Relaxed structures from a DFT study of the aqueous cleavage of the Si-C bond of Si(OH)3-CH2SiH3 (a cluster model of SiC or SiCO) by OH⁻; 1 further explicit water

They can include metastable forms and fragments. Learned potentials proposed many of the starting structures.

The reactants' complex (1 C, 11 H, 5 O and 2 Si atoms, charge -1, singlet), relaxed in B3LYP-D4 in a continuum of water:
19
pbc="F F F"
O 0.095 0.794 -1.668
Si -0.156 1.437 -0.236
O -0.3 3.109 -0.261
O -1.592 0.931 0.46
C 1.231 1.136 0.986
Si 1.687 -0.647 1.297
O -2.051 -1.794 0.099
O -0.479 -1.668 -2.098
H -1.488 -1.849 -0.72
H -0.948 3.466 -0.887
H -1.794 -0.029 0.366
H 2.139 1.649 0.622
H 0.97 1.597 1.956
H 2.764 -0.765 2.32
H 2.179 -1.308 0.06
H 0.525 -1.433 1.793
H -1.537 -2.249 0.783
H -0.998 -1.702 -2.914
H -0.247 -0.674 -1.957

The products' complex (1 C, 11 H, 5 O and 2 Si atoms, charge -1, singlet), relaxed in B3LYP-D4 in a continuum of water:
19
pbc="F F F"
O 1.636 -1.302 -0.965
Si 0.042 -1.625 -1.332
O 0.154 -2.737 -2.57
O -0.831 -0.352 -1.647
C 0.738 1.207 1.769
Si -1.111 1.027 1.965
O -0.489 -2.54 -0.045
O 0.3 1.998 -1.886
H 2.045 -0.582 -1.465
H -0.679 -2.967 -3.006
H 1.067 0.786 0.807
H 1.266 0.676 2.577
H 1.029 2.269 1.804
H -1.557 1.529 3.294
H -1.85 1.785 0.923
H -1.522 -0.401 1.871
H -0.828 -2.042 0.714
H 0.715 2.183 -1.032
H -0.125 1.088 -1.773

An intermediate (1 C, 11 H, 5 O and 2 Si atoms, charge -1, singlet), relaxed in B3LYP-D4 in a continuum of water:
19
pbc="F F F"
O -0.788 -0.127 2.615
Si -0.265 -0.537 1.042
O 1.001 -1.585 1.746
O -0.871 -1.922 0.247
C 0.968 0.624 0.192
Si 1.564 0.005 -1.46
O -1.777 1.948 -1.841
O -1.653 0.385 0.318
H -1.518 0.508 2.581
H 1.565 -1.116 2.374
H -0.357 -2.71 0.477
H 0.528 1.622 0.031
H 1.863 0.75 0.825
H 2.545 0.936 -2.086
H 0.448 -0.154 -2.432
H 2.24 -1.316 -1.345
H -1.325 1.474 -2.555
H -1.694 1.344 -1.048
H -2.473 -0.129 0.319
